Relaxed crystal structures

Al8Ge (I4/mmm), relaxed in revTPSS:
{"group": "I4/mmm", "cell": {"a": 8.515, "c": 4.026}, "sites": [["Al", "8h", 0.3315, 0.3315, 0], ["Al", "8i", 0.3344, 0, 0], ["Ge", "2a", 0, 0, 0]]}
